Relaxed structures: P63/mmc TaS2(0001) on P4/mmm MnPt(001)

5 cells of TaS2(0001) on 3 of MnPt(001), with [1-100] along [010]; the film is strained by +2.1% and −1.8% in the plane and −0.1% along its normal. The learned potential PET-MAD placed the film on the substrate, for up to three pairs of terminations. DFT then relaxed up to 6 Å on each side of the interface, with the rest of the substrate held and the rest of the film rigid, and the same atoms of each slab alone.

The interface (24 Mn, 24 Pt, 20 S and 10 Ta atoms), relaxed in r2SCAN+rVV10:
78
Lattice="3.9959 3.9959 0 -7.9918 3.9959 0 0 0 38.4" pbc="T T F"
Pt -3.996 1.998 7.35
Pt 0 1.998 7.35
Pt -5.994 3.996 7.35
Pt -1.998 3.996 7.35
Pt 1.998 3.996 7.35
Pt -3.996 5.994 7.35
Mn 0 0 9.174
Mn -1.998 1.998 9.174
Mn 1.998 1.998 9.174
Mn -3.996 3.996 9.174
Mn 0 3.996 9.174
Mn -1.998 5.994 9.174
Pt -3.996 1.998 10.999
Pt 0 1.998 10.999
Pt -5.994 3.996 10.999
Pt -1.998 3.996 10.999
Pt 1.998 3.996 10.999
Pt -3.996 5.994 10.999
Mn 0 0 12.823
Mn -1.998 1.998 12.823
Mn 1.998 1.998 12.823
Mn -3.996 3.996 12.823
Mn 0 3.996 12.823
Mn -1.998 5.994 12.823
Pt -3.996 1.998 14.648
Pt 0 1.998 14.648
Pt -5.994 3.996 14.648
Pt -1.998 3.996 14.648
Pt 1.998 3.996 14.648
Pt -3.996 5.994 14.648
Mn 3.994 3.995 16.446
Mn -1.999 5.991 16.446
Mn -2.003 2.001 16.459
Mn -4 3.999 16.466
Mn 0.001 3.991 16.458
Mn -5.991 5.989 16.466
Pt -0.004 1.984 18.303
Pt -6.015 3.975 18.306
Pt -1.993 4.005 18.305
Pt 2.007 4.001 18.3
Pt -3.979 6.009 18.309
Pt -0.018 5.989 18.302
Mn -2.03 2.02 20.037
Mn -4.015 4.005 19.987
Mn 0.028 3.966 20.046
Mn -5.979 5.976 19.99
Mn 3.957 4.007 20.165
Mn -1.991 5.955 20.18
S -1.305 1.532 22.236
S -0.507 4.733 22.232
S -2.891 7.141 22.214
S 1.88 2.313 22.274
S -3.721 3.918 22.275
Ta -3.168 2.061 23.827
Ta 0.022 2.869 23.826
Ta 3.23 3.662 23.815
Ta -5.57 4.461 23.842
Ta -2.373 5.271 23.815
S -1.318 1.511 25.34
S 1.876 2.326 25.346
S -3.708 3.916 25.347
S -0.529 4.716 25.34
S -2.926 7.105 25.345
S 0.481 0.925 28.31
S -1.917 3.322 28.31
S 1.28 4.122 28.31
S -4.314 5.72 28.31
S -1.117 6.519 28.31
Ta -3.262 1.978 29.854
Ta -0.065 2.778 29.854
Ta 3.132 3.577 29.854
Ta -5.659 4.376 29.854
Ta -2.462 5.175 29.854
S 0.478 0.925 31.413
S -1.919 3.322 31.413
S 1.278 4.121 31.413
S -4.317 5.72 31.413
S -1.12 6.519 31.413

The strained slab of P63/mmc TaS2(0001) alone (20 S and 10 Ta atoms), relaxed in r2SCAN+rVV10:
30
Lattice="3.9959 3.9959 0 -7.9918 3.9959 0 0 0 22.4" pbc="T T F"
S -0.574 2.269 6.61
S 2.623 3.069 6.61
S -6.169 3.868 6.61
S -2.972 4.667 6.61
S 0.225 5.466 6.61
Ta -0.034 0.404 8.167
Ta -2.431 2.801 8.167
Ta 0.766 3.601 8.167
Ta -4.829 5.199 8.167
Ta -1.632 5.998 8.167
S -0.571 2.269 9.715
S 2.625 3.068 9.715
S -6.166 3.867 9.715
S -2.969 4.667 9.715
S 0.228 5.466 9.715
S -1.892 0.963 12.685
S 1.304 1.762 12.685
S -4.29 3.36 12.685
S -1.093 4.159 12.685
S -3.491 6.557 12.685
Ta -0.041 0.418 14.228
Ta -2.438 2.815 14.228
Ta 0.759 3.615 14.228
Ta -4.836 5.213 14.228
Ta -1.639 6.012 14.228
S -1.895 0.962 15.787
S 1.302 1.762 15.787
S -4.292 3.36 15.787
S -1.096 4.159 15.787
S -3.493 6.557 15.787
